Relaxed surfaces of Na3Fe5O9 (C2/c)

Miller indices refer to the conventional cell with roughly a = 13.4 Å, b = 12.1 Å, c = 5.3 Å, beta = 90.8°. A slab's termination, or an adsorbate's site, needn't be the most stable one. Unless it was free, the lattice is the bulk crystal's, which may come from another functional.

A (112) slab (50 Fe, 30 Na and 90 O atoms, net moment 0.1 μB), relaxed in r2SCAN+rVV10 with the first 65 atoms held:
170
Lattice="8.9418 0 0 -1.9183 18.4982 0 0 0 27.9665" pbc="T T F"
O 0.214 1.602 11.685
Fe 4.463 3.705 11.69
Fe 5.657 12.54 11.684
Na 0.02 13.775 11.74
O 0.57 11.424 11.902
O 1.17 15.761 11.987
Fe 7.657 4.879 12.131
Na 2.24 5.875 12.141
Fe 2.875 15.024 12.059
O 1.949 8.173 12.243
O 2.709 3.198 12.43
Fe 5.363 6.957 12.412
O 7.187 6.635 12.485
Na 6.2 15.856 12.474
O 3.382 0.285 12.588
O 3.379 10.786 12.711
O 2.54 13.293 12.681
O 4.494 5.349 12.846
O 5.182 2.44 12.98
Na -0.255 8.243 12.96
Fe 0.585 17.155 13.031
O -1.241 17.461 12.954
O 3.997 15.928 13.194
Fe 0.191 0.716 13.306
Na 3.701 18.219 13.301
Fe 3.069 9.066 13.4
O 4.783 8.349 13.458
O 5.345 12.662 13.517
Na 5.927 10.326 13.704
O 7.646 3.997 13.75
Fe 0.29 11.553 13.776
Fe 3.395 1.858 13.89
O 7.446 0.924 14
O -0.58 13.185 13.97
Fe 6.592 2.561 14.216
O -0.77 10.122 14.217
Fe 3.48 12.224 14.222
Na 0.955 3.796 14.272
O 1.505 1.445 14.434
O 2.104 5.782 14.519
Fe 3.81 5.045 14.591
Fe 6.674 13.398 14.663
Na 1.256 14.394 14.673
O 0.965 16.693 14.775
Fe 4.38 15.476 14.944
Na 7.134 5.877 15.006
O 1.726 11.717 14.962
O 6.204 15.154 15.017
O 2.399 8.804 15.12
O 4.314 0.807 15.243
O 3.475 3.314 15.213
O 3.511 13.868 15.378
O -0.306 7.482 15.486
O 4.199 10.959 15.512
Na -1.238 16.762 15.492
Fe 1.519 7.176 15.563
O 4.932 5.949 15.726
Na 4.636 8.24 15.833
Fe -0.792 9.235 15.838
Fe 2.085 17.585 15.932
O 6.28 2.683 16.049
O 3.8 16.869 15.99
Na 6.862 0.347 16.236
Fe 1.225 1.574 16.308
O 6.663 12.516 16.282
Na 6.462 17.167 7.539
O 3.526 2.146 7.563
O 0.583 0.577 7.757
Na 5.566 1.261 7.864
O 2.52 12.737 8.014
Na 6.41 11.908 8.17
O 4.396 17.698 8.241
O 4.849 10.349 8.336
Fe 2.251 1.08 8.357
Fe -0.112 2.137 8.438
O 4.808 4.93 8.458
O 5.4 14.025 8.486
O 7.146 2.681 8.647
Fe 3.34 11.126 8.645
O 7.719 5.639 8.809
Fe 0.748 13.093 8.813
O -0.414 14.583 8.798
Fe 3.6 3.453 8.927
Fe 6.55 4.404 9.081
O -0.421 11.727 9.134
O 1.506 2.782 9.265
Na 0.906 5.435 9.275
Fe 3.685 13.789 9.277
O 2.337 7.243 9.434
Fe 3.903 6.29 9.544
Fe 6.806 14.721 9.502
O 0.918 18.365 9.631
Na 1.243 16.005 9.665
Na 7.178 7.496 9.842
O 6.29 16.535 9.846
Fe 4.537 17.032 9.797
O 2.442 10.295 10.053
O 4.405 2.296 10.202
O 1.815 13.537 10.294
O 3.618 15.491 10.294
O 3.14 4.705 10.351
O 4.206 12.364 10.429
Fe 1.628 8.621 10.451
O -0.195 8.944 10.486
O 5.004 7.299 10.614
Na 4.789 9.659 10.59
Na -1.221 18.131 10.558
Fe -0.671 10.722 10.66
Fe 4.049 0.56 10.863
O 3.828 18.29 10.888
Na 6.857 1.898 10.993
O 6.294 4.198 10.969
Fe 1.304 3.046 11.22
O 6.705 13.981 11.2
O 0.389 4.624 11.436
O 6.579 10.956 11.402
Fe 2.42 11.841 11.406
Fe 2.378 10.354 16.331
O 6.469 9.478 16.52
O 0.283 3.149 16.583
Fe 4.491 2.247 16.659
O 0.17 0.145 16.77
Fe 5.579 11.069 16.757
O 0.555 9.902 16.979
Na 0.027 12.231 16.994
Fe 2.781 13.567 17.114
O 1.104 14.324 17.053
Fe 7.536 3.397 17.333
Na 2.051 4.476 17.411
O 1.854 6.822 17.359
Na 6.17 14.489 17.406
O 2.704 1.78 17.537
O 7.065 5.175 17.483
Fe 5.238 5.497 17.526
O 5.15 0.736 17.642
O 3.642 9.397 17.573
O 2.436 11.796 17.68
O 1.42 17.218 17.699
O 4.432 3.845 17.932
Na -0.344 6.673 18.109
O -1.38 16.088 18.113
Fe 0.436 15.609 18.212
O 4.026 14.241 18.328
Na 3.694 16.578 18.345
Fe 2.965 7.827 18.429
O 4.533 6.89 18.527
Fe 7.049 17.863 18.459
Na 5.955 8.7 18.706
O 5.351 11.25 18.685
Fe 3.093 0.294 18.784
O 7.278 2.418 18.869
Fe 0.345 9.723 18.938
Fe 3.205 10.667 19.086
Fe 6.116 1.031 19.169
O -0.872 8.508 19.178
O 5.335 18.039 19.175
Fe 3.461 2.897 19.259
O -0.239 11.473 19.347
O 1.403 0.106 19.456
Fe 6.98 11.904 19.515
O 1.991 3.72 19.641
O 2.072 9.194 19.564
Fe 4.6 13.014 19.579
Na 0.393 2.218 19.875
O 0.662 15.058 19.856
O 4.28 1.317 19.966
Na 1.274 12.969 20.171
O 6.282 13.475 20.168
O 3.316 11.99 20.359
Na -1.464 15.365 20.428

A (11-1) slab (30 Fe, 18 Na and 54 O atoms), relaxed in r2SCAN+rVV10 with the first 44 atoms held:
102
Lattice="8.9418 0 0 1.0321 10.3701 0 0 0 29.1512" pbc="T T F"
O 5.535 3.375 11.809
Na 6.727 9.569 11.927
Fe 8.726 4.194 11.982
O 7.413 5.517 12.216
O 1.471 4.845 12.302
O 8.562 8.23 12.334
O 2.638 7.543 12.409
Fe 1.309 8.883 12.65
Na 3.298 3.513 12.708
O 4.472 9.727 12.792
O 8.24 2.743 13.026
O 4.603 5.675 13.234
Fe 4.503 7.76 13.209
Fe 6.415 2.591 13.303
Fe 7.692 6.977 13.398
O 5.83 0.877 13.613
Na 0.8 1.299 13.875
O 6.257 7.958 14.084
Fe 4.124 0.428 14.203
Na 2.056 6.089 14.247
O 3.002 1.875 14.313
O 1.32 9.469 14.398
O 8.752 6.326 14.746
O 6.034 3.553 14.829
Na 8.011 9.714 14.9
Fe 4.914 5.009 14.963
O 3.784 7.844 15.014
Na 8.238 4.127 15.266
O 3.199 4.564 15.528
Fe 2.619 2.849 15.836
Fe 2.374 8.832 15.766
O 5.491 10.076 15.894
O 0.796 2.684 16.121
Fe 5.571 8.115 16.06
O 5.584 6.09 16.325
Na 5.743 1.914 16.443
Fe 8.775 6.91 16.499
O 7.462 8.232 16.733
O 1.52 7.56 16.819
O 7.579 0.576 16.851
O 2.686 10.258 16.925
Fe 0.325 1.229 17.166
Na 3.347 6.229 17.225
O 3.488 2.072 17.308
Na 6.587 6.605 7.536
O 8.15 4.88 7.768
O 2.335 4.104 8.311
O 4.266 6.698 8.272
Na 2.231 1.917 8.738
O 5.297 3.368 8.835
Fe 0.722 4.835 8.844
Fe 3.981 4.926 8.829
Na 2.023 8.375 8.817
O 9.448 10.1 8.779
O 6.716 8.482 8.91
Fe 7.719 9.998 8.949
Fe 7.039 4.129 9.054
Fe 5.061 7.843 9.607
O 6.321 5.677 9.73
O 1.117 6.391 9.786
O 3.899 9.271 9.784
O 8.582 3.626 10.138
O 6.116 0.806 10.242
Fe 4.989 2.264 10.388
Na 7.963 7.102 10.401
O 3.752 5.177 10.649
Na 8.355 1.322 10.651
O 3.275 1.689 10.751
Fe 2.609 0.007 11.225
Fe 2.257 6.123 11.245
O 5.454 7.446 11.445
Fe 5.536 5.469 11.555
O 0.837 0.029 11.758
O 8.215 5.412 17.44
Fe 3.506 0.036 17.653
O 4.645 8.332 17.75
Fe 6.422 5.414 17.896
Fe 7.818 9.678 17.908
Na 0.84 4.099 18.314
O 5.259 0.267 18.444
O 5.831 3.698 18.365
Na 2.143 8.683 18.714
Fe 4.122 3.147 18.771
O 3.03 4.626 18.887
O 0.397 1.837 19.026
O 8.965 9.341 19.346
O 3.685 10.231 19.349
O 6.178 6.506 19.357
Fe 5.026 7.917 19.574
Fe 1.975 1.343 20.104
Na 7.316 3.378 20.088
Na 8.194 7.213 20.113
Fe 2.407 5.746 20.203
O 3.333 7.322 20.246
Fe 5.061 0.535 20.329
Fe 8.327 0.525 20.297
O 3.772 2.073 20.308
O 0.688 5.486 20.338
O 6.721 1.24 20.767
O 5.717 9.164 20.81
O 0.885 0.557 21.387
Na 3.446 9.207 21.593

A (310) slab (30 Fe, 18 Na and 54 O atoms, net moment 0.6 μB), relaxed in r2SCAN+rVV10 with the first 39 atoms held:
102
Lattice="5.2705 0 0 -0.0825 19.0944 0 0 0 27.6384" pbc="T T F"
O 0.336 5.388 11.619
O 0.835 11.037 11.591
O 4.558 16.203 11.572
Fe 1.09 16.58 11.714
Na 3.794 11.526 11.905
O 3.95 1.036 12.048
Na 1.313 1.074 12.033
Fe 3.728 14.652 12.094
O 3.208 3.968 12.269
O 1.96 15.154 12.574
Fe 1.477 4.441 12.773
Na 3.866 18.021 12.832
O 1.233 18.06 12.818
Na 1.394 7.574 12.957
Fe 4.093 2.526 13.14
O 0.622 2.895 13.29
O 4.351 8.042 13.276
O 4.808 13.671 13.261
Fe 1.093 11.055 13.433
Na 4.029 5.794 13.619
O 2.173 12.56 13.675
O 1.923 9.54 14.052
O 4.596 10.988 14.124
O 1.715 5.648 14.167
Fe 1.305 14.237 14.238
Fe 3.726 9.348 14.405
Fe 1.375 17.647 14.618
Fe 3.941 12.771 14.784
O 3.47 2.28 14.851
O 0.49 15.986 14.903
O 3.175 17.466 14.974
O 2.888 14.487 15.339
Na 1.158 2.116 15.408
Fe 4.029 15.957 15.594
O 4.558 5.022 15.733
O 0.253 13.302 15.78
O 0.752 18.951 15.753
Fe 1.09 5.399 15.875
Na 3.794 0.346 16.067
O 4.584 8.2 7.268
Na 1.534 12.17 7.693
Fe 1.004 8.502 7.802
O 3.847 12.171 7.854
Fe 3.87 6.799 8.132
O 3.487 15.187 8.159
O 2.095 7.155 8.381
Na 3.881 10.121 8.515
O 1.294 10.1 8.614
Fe 4.267 13.608 8.769
Na 1.471 18.762 8.92
O 4.92 5.728 9.132
O 0.794 13.85 9.103
O 4.51 19.083 9.239
Fe 2.141 15.041 9.337
Na 4.355 16.913 9.382
Fe 1.26 3.17 9.576
O 2.298 4.644 9.573
O 2.102 1.621 9.861
O 4.768 3.022 10.024
O 1.7 16.72 9.972
Fe 1.402 6.304 10.097
Fe 3.928 1.315 10.194
Fe 1.459 9.751 10.435
O 3.34 13.679 10.538
Fe 4.043 4.8 10.621
O 0.578 8.071 10.719
O 3.263 9.558 10.767
O 2.987 6.592 11.16
Na 1.123 13.225 11.331
Fe 4.115 8.064 11.436
Fe 3.684 3.504 16.206
Na 1.276 8.902 16.196
O 3.922 8.897 16.171
O 3.141 11.87 16.461
O 1.913 3.915 16.703
Fe 1.436 12.357 16.862
O 1.457 6.823 16.98
Na 3.942 6.812 17.097
Na 1.304 15.486 17.188
O 4.755 2.408 17.26
Fe 4.051 10.358 17.333
O 0.6 10.816 17.267
O 4.268 15.914 17.451
Fe 0.943 18.969 17.638
Na 4.003 13.647 17.84
O 2.047 1.387 18.007
O 1.661 13.462 18.113
O 1.834 17.482 18.177
Fe 3.624 17.381 18.301
Fe 1.185 3.151 18.438
O 4.477 19.009 18.503
Fe 3.862 1.728 18.795
O 0.403 4.977 18.822
Fe 1.511 6.505 18.846
O 3.582 10.017 18.997
O 3.284 5.991 19.298
Na 1.33 10.049 19.327
O 2.723 3.311 19.495
Fe 4.111 4.436 19.489
O 5.075 2.805 19.794
O 0.969 7.896 19.76
Na 3.991 8.077 20.087

A (221) slab (40 Fe, 24 Na and 72 O atoms, net moment 0.6 μB), relaxed in r2SCAN+rVV10 with the first 56 atoms held:
136
Lattice="8.9418 0 0 -0.8862 13.7311 0 0 0 29.129" pbc="T T F"
O 3.524 1.898 11.805
Fe 0.388 13.574 11.754
O 1.997 7.59 12.018
O 6.329 0.91 12.152
Fe 3.859 3.684 12.243
Fe 8.247 10.503 12.19
Fe 4.463 0.155 12.496
O 2.153 4.338 12.591
Na -0.206 7.251 12.654
O 0.404 1.095 12.818
O 1.823 13.055 12.832
O 6.56 10.292 12.883
O 4.296 12.119 12.871
Na 7.183 4.148 13.05
O 4.832 7.064 13.128
Fe 2.509 11.131 13.307
Fe 7.657 0.889 13.513
Fe 3.117 7.693 13.475
O 0.618 10.485 13.532
O 4.981 3.81 13.689
O 3.428 9.507 13.853
Fe 5.706 11.537 13.968
Na 2.24 1.714 14.073
Fe 1.568 4.922 14.232
O -0.257 5.22 14.337
O 4.494 0.886 14.369
Na 5.976 8.574 14.426
O 6.76 12.99 14.374
O 8.221 8.12 14.741
Na 0.069 12.534 14.698
O 7.187 2.157 14.78
O 2.448 6.524 14.764
Fe 5.363 2.465 14.897
Na 4.685 5.659 15.045
Fe 0.339 9.556 15.165
O 2.589 11.612 15.216
O 1.949 3.572 15.429
Fe 8.198 6.485 15.601
O 5.394 10.624 15.563
Fe 2.924 13.398 15.654
Fe 3.528 9.869 15.907
O 2.104 0.321 16.002
Na 8.687 3.233 16.065
O 1.774 9.038 16.244
O -0.531 10.809 16.229
O 6.511 6.274 16.294
O 4.247 8.102 16.282
Na 7.134 0.131 16.461
O 4.783 3.046 16.539
Fe 2.46 7.113 16.718
Fe 3.069 3.675 16.887
O 0.57 6.468 16.943
Fe 6.723 10.603 16.924
O 4.046 13.523 17.1
O 3.379 5.489 17.264
Fe 5.657 7.519 17.379
O -0.317 13.287 7.665
Na 7.063 3.029 7.836
O 3.664 0.777 8.029
O 0.455 2.777 7.983
Fe 1.426 13.304 8.181
O 3.231 5.551 8.395
Na 4.793 13.389 8.395
Fe 1.558 4.153 8.522
Fe 0.228 1.059 8.654
O 6.31 4.967 8.766
O 1.881 11.69 8.82
Fe 3.647 7.286 8.887
O 2.208 8.256 9.222
Na -0.34 11.303 9.229
O 7.469 0.838 9.32
Fe 4.579 4.306 9.275
O 0.418 5.251 9.437
O 5.25 2.546 9.531
Na 7.369 7.846 9.632
O 4.887 11.277 9.642
O 2.788 3.364 9.657
Fe 3.558 1.461 9.849
O 1.596 0.691 10.007
O 5.002 7.71 10.048
Fe 7.672 4.928 10.07
Fe 3.22 11.689 10.082
O 3.506 13.536 10.521
Fe 6.641 1.891 10.6
Na 2.151 5.725 10.822
Fe 1.618 8.946 10.799
O -0.236 9.279 10.836
O 7.729 3.325 10.989
Na 6.007 12.637 11.035
O 4.532 5.005 11.056
Na 1.043 2.785 11.275
O 7.234 6.228 11.351
Na 4.822 9.712 11.415
O 2.557 10.483 11.362
O -0.703 12.156 11.356
Fe 5.427 6.573 11.479
Fe 1.504 0.804 17.656
Na 1.209 11.391 17.719
O 8.634 1.142 17.788
Na 5.883 4.598 17.844
O 6.739 8.955 17.757
O 3.504 10.656 17.76
O 2.428 2.403 18.075
O 8.137 4.046 18.127
Na 0.027 8.483 18.066
Na 4.777 1.643 18.286
O 6.28 11.822 18.282
Fe 4.426 12.173 18.334
Fe 0.285 5.467 18.528
O 2.525 7.569 18.59
Fe 8.164 2.442 19.05
O 5.335 6.683 19.072
Fe 2.797 9.423 19.057
O 1.035 13.407 19.08
Fe 3.356 5.857 19.376
O 4.171 4.099 19.48
O 1.113 9.83 19.492
Na 7.642 13.207 19.482
O 1.693 4.855 19.615
O 6.474 2.146 19.682
O 8.382 6.499 19.811
Fe 2.302 3.001 19.892
Na 6.364 9.812 19.881
O 3.872 12.888 19.913
Fe 3.307 0.116 20.221
O 0.581 2.441 20.32
O 4.13 9.446 20.332
Fe 6.666 6.306 20.465
Fe 5.327 3.23 20.61
O 3.645 1.878 20.748
Na 1.209 7.743 20.708
Fe 4.591 7.831 20.94
O 3.277 6.613 21.09
O 6.443 4.602 21.164
Na -0.176 4.377 21.282
O 6.331 7.815 21.446

A (001) slab (40 Fe, 24 Na and 72 O atoms, net moment 2 μB), relaxed in r2SCAN+rVV10 with the first 60 atoms held:
136
Lattice="8.9418 0 0 1.9669 17.7751 0 0 0 25.3602" pbc="T T F"
Fe 8.726 2.635 10.849
Fe 5.107 7.15 10.847
Fe 9.71 11.522 10.849
Fe 6.091 16.037 10.847
Na 7.962 5.862 10.897
Na 8.946 14.75 10.897
O 8.24 0.854 11.01
Na 1.783 8.066 11.008
O 9.223 9.741 11.01
Na 2.767 16.954 11.008
Na 3.298 1.679 11.128
Fe 5.522 3.895 11.083
Na 4.282 10.566 11.128
Fe 6.506 12.783 11.083
Fe 6.415 0.582 11.172
Fe 2.326 4.662 11.195
Fe 7.398 9.47 11.172
Fe 3.309 13.55 11.195
O 1.471 3.032 11.455
O 2.455 11.919 11.455
O 7.413 3.654 11.723
O 3.986 8.34 11.678
O 8.396 12.542 11.723
O 4.969 17.228 11.678
O 5.442 5.669 11.937
O 6.426 14.556 11.937
O 4.603 3.273 12.68
O 5.587 12.161 12.68
O 2.638 5.301 12.918
O 3.621 14.189 12.918
O 6.034 0.636 12.975
O 7.017 9.523 12.975
O 8.562 5.932 13.203
O 9.546 14.819 13.203
Fe 7.692 4.312 13.482
Na 6.727 7.291 13.533
Fe 3.603 8.405 13.484
Fe 8.676 13.199 13.482
Na 7.71 16.179 13.533
Fe 4.586 17.293 13.484
Na 8.238 0.907 13.643
O 1.779 8.118 13.646
Na 9.221 9.795 13.643
O 2.763 17.005 13.646
Fe 4.503 5.082 13.718
Fe 5.487 13.97 13.718
Fe 4.914 1.821 13.83
Na 2.056 3.115 13.763
Fe 1.309 6.333 13.807
Fe 5.898 10.708 13.83
Na 3.039 12.003 13.763
Fe 2.292 15.221 13.807
O 3.199 1.151 14.09
O 4.183 10.038 14.09
O 8.752 3.066 14.313
O 9.736 11.953 14.313
O 4.472 6.988 14.358
O 5.455 15.875 14.358
O 6.257 4.808 14.572
O 7.241 13.695 14.572
O 2.449 5.102 7.742
O 7.12 9.568 7.748
O 6.541 12.501 7.708
O 6.033 0.646 7.794
O 3.711 14.077 7.771
O 9.476 14.569 7.929
O 5.531 3.843 7.976
Na 1.724 3.042 8.202
Na 6.773 7.48 8.195
O 8.263 5.784 8.298
Fe 8.329 13.145 8.32
Na 7.823 16.246 8.293
Na 8.129 0.767 8.419
Fe 7.318 4.211 8.414
Na 9.202 9.701 8.405
Fe 6.055 10.764 8.416
Na 2.903 12.022 8.384
Fe 2.261 15.071 8.436
O 2.764 16.927 8.424
Fe 4.512 17.396 8.436
Fe 5.029 1.903 8.478
Fe 4.141 5.075 8.464
Fe 1.132 6.225 8.543
O 1.78 7.997 8.477
Fe 3.549 8.454 8.498
O 3.191 1.314 8.565
O 4.249 10.129 8.558
Fe 5.411 13.922 8.565
O 4.592 6.909 8.948
O 8.539 2.957 9.013
O 9.529 11.903 9.02
O 5.481 15.94 8.99
O 7.206 14.024 9.562
O 3.84 4.295 10.123
O 4.738 13.043 10.088
O 5.513 2.051 10.319
O 6.524 10.906 10.28
O 2.277 14.769 10.286
O 1.29 5.909 10.368
O 6.8 7.823 10.61
O 7.793 16.734 10.629
O 3.717 4.117 15.095
O 4.699 12.848 15.057
O 5.425 1.944 15.639
O 6.489 10.972 15.648
O 2.481 14.91 15.646
O 1.532 5.792 15.669
O 6.894 7.938 15.894
O 8.145 0.858 16.133
Fe 8.596 2.703 16.141
Fe 5.155 7.324 16.132
O 7.766 16.562 16.115
Fe 6.383 0.486 16.215
Na 1.923 8.108 16.246
Fe 7.603 9.577 16.216
Fe 9.801 11.726 16.197
Fe 6.685 12.877 16.217
Na 2.867 17.124 16.198
O 9.385 9.88 16.28
Na 4.188 10.689 16.338
Fe 5.934 15.983 16.275
Fe 5.507 4.001 16.402
Fe 2.545 4.417 16.418
Na 7.864 5.814 16.38
Fe 3.686 13.676 16.357
Na 9.198 14.78 16.35
Na 3.236 1.624 16.669
O 1.362 3.118 16.679
O 4.094 8.524 16.68
O 2.543 12.275 16.761
O 7.247 3.627 16.918
O 5.484 5.812 16.896
O 8.384 12.715 16.888
O 4.921 17.24 16.933
O 5.524 14.24 17.001
O 3.78 3.809 17.49

A (011) slab (50 Fe, 30 Na and 90 O atoms, net moment 0.9 μB), relaxed in r2SCAN+rVV10 with the first 67 atoms held:
170
Lattice="13.0423 0 0 -0.0667 13.3228 0 0 0 26.6868" pbc="T T F"
O 6.708 9.682 11.077
Na 0.669 3.484 11.237
O 12.302 7.85 11.178
O 12.151 1.77 11.321
Fe 0.877 6.615 11.342
O 7.074 6.618 11.405
Na 0.481 13.278 11.42
Na 0.726 9.75 11.45
O 2.485 5.5 11.567
Fe 6.239 11.409 11.585
Fe 6.1 5.063 11.663
O 4.589 1.765 11.781
O 4.331 7.843 11.819
Fe 6.425 1.818 11.905
O 7.111 3.546 11.882
Fe 6.203 8.154 11.963
O 7.889 12.156 12.046
O 9.365 1.063 12.231
Fe 11.019 5.055 12.37
O 10.138 9.667 12.442
Fe 10.815 11.399 12.445
O 12.866 5.362 12.509
O 12.646 11.45 12.543
O 1.654 7.718 12.742
Fe 11.146 8.146 12.66
Fe 11.006 1.808 12.762
Na 3.462 3.465 12.884
O 10.159 6.601 12.923
Na 3.641 13.261 12.904
O 5.078 11.444 13.006
O 4.955 5.355 13.123
Fe 3.373 6.595 13.12
Na 3.528 9.731 13.093
O 10.512 3.53 13.26
O 1.285 2.994 13.487
O 6.879 1.162 13.589
Na 8.222 10.118 13.648
O 6.661 8.404 13.731
Na 8.1 6.589 13.83
Fe 8.43 13.249 13.752
O 1.584 13.252 13.815
Na 8.346 3.061 13.86
Fe 0.816 4.72 13.996
O 10.038 12.134 13.977
Fe 0.61 11.697 14.073
O 11.95 1.155 14.229
O 12.142 8.399 14.191
Fe 0.935 8.452 14.315
O 1.622 10.18 14.292
Fe 0.78 1.466 14.373
O 2.466 5.467 14.456
O 3.875 7.697 14.641
Fe 5.529 11.689 14.781
O 4.715 2.978 14.853
Fe 5.392 4.71 14.855
O 7.377 11.996 14.919
O 7.223 4.761 14.954
Fe 5.723 1.458 15.071
O 9.273 1.03 15.152
Fe 5.516 8.443 15.172
Na 11.261 6.572 15.315
Na 11.015 10.099 15.295
O 4.67 13.235 15.333
O 12.698 4.756 15.416
Na 11.148 3.043 15.503
O 12.508 11.989 15.533
Fe 10.925 13.229 15.53
O 7.573 0.184 7.519
O 7.953 9.943 7.609
O 10.54 5.308 7.794
Fe 8.434 11.765 7.813
O 10.208 11.779 7.847
Fe 8.791 5.087 7.878
Fe 8.75 8.362 7.949
O 7.946 6.722 8.04
O 12.891 7.802 7.977
Na 1.277 3.679 8.132
O 8.055 3.431 8.199
Na 1.29 9.636 8.213
Na 1.587 0.036 8.28
O 2.632 5.5 8.297
Fe 8.35 1.638 8.402
O 2.571 11.439 8.455
Fe 1.172 6.652 8.574
O 4.83 1.189 8.744
O 12.257 3.009 8.702
Na 5.839 3.22 8.758
Na 5.76 6.689 8.846
Na 5.982 10.083 8.848
O 4.514 8.484 8.874
Fe 11.599 4.693 9.129
Fe 6.181 13.309 9.091
O 12.546 13.279 9.104
Fe 11.463 11.777 9.154
O 9.995 8.444 9.261
O 9.817 1.238 9.418
Fe 11.866 8.479 9.405
O 12.427 10.241 9.441
Fe 11.701 1.495 9.54
O 7.705 12.011 9.544
O 0.198 5.462 9.685
O 2.63 3.047 9.907
O 1.772 7.792 9.937
Fe 3.234 4.842 9.957
Fe 3.267 11.729 9.96
O 5.08 4.852 10.107
O 5.107 12.033 10.126
O 7.23 1.252 10.2
Fe 3.67 1.547 10.18
Fe 3.483 8.514 10.288
O 2.628 0.015 10.444
Na 8.904 10.159 10.492
O 10.496 4.775 10.619
Na 9.183 6.689 10.587
O 10.406 12.052 10.712
Na 9.035 3.083 10.793
Fe 8.855 13.211 10.765
O 2.94 10.257 10.862
O 5.004 10.161 15.637
O 8.847 9.588 15.809
Na 2.764 3.452 15.916
O 1.317 7.795 16.001
O 1.312 1.734 16.135
Fe 2.882 6.68 16.068
Na 2.551 13.126 16.145
O 9.193 6.493 16.265
Na 2.818 9.735 16.272
Fe 8.286 11.261 16.441
Fe 8.18 4.991 16.542
O 4.53 5.276 16.533
O 6.733 1.656 16.627
O 6.498 7.837 16.68
O 10 12.06 16.747
Fe 8.578 1.673 16.796
O 9.177 3.454 16.838
Fe 8.446 8.131 16.857
O 11.601 1.047 17.038
Fe 0.096 5.029 17.204
O 3.873 7.821 17.197
O 1.963 5.282 17.345
O 12.338 9.6 17.337
Fe 12.907 11.355 17.386
O 1.718 11.432 17.503
Fe 0.2 1.835 17.618
Fe 0.264 8.066 17.625
Fe 5.613 6.502 17.708
O 12.234 6.559 17.652
O 7.24 11.391 17.844
Na 5.906 13.109 17.761
O 6.972 5.299 17.931
Na 5.997 3.26 17.99
O 12.562 3.504 18.015
Na 5.822 9.755 17.974
Fe 10.523 13.166 18.207
Fe 3.516 4.917 18.274
O 9.2 1.009 18.421
Na 10.207 6.576 18.503
O 9.013 8.376 18.507
Na 10.509 2.88 18.613
O 3.764 3.113 18.553
Na 10.378 10.106 18.571
Fe 3.075 11.482 18.731
O 11.843 12.067 18.742
O 3.781 13.212 18.69
Fe 3.019 1.48 18.93
O 1.515 8.058 18.923
Fe 3.298 8.109 18.944
O 1.267 1.323 18.981
O 4.303 6.328 19.204
O 3.82 9.88 19.155
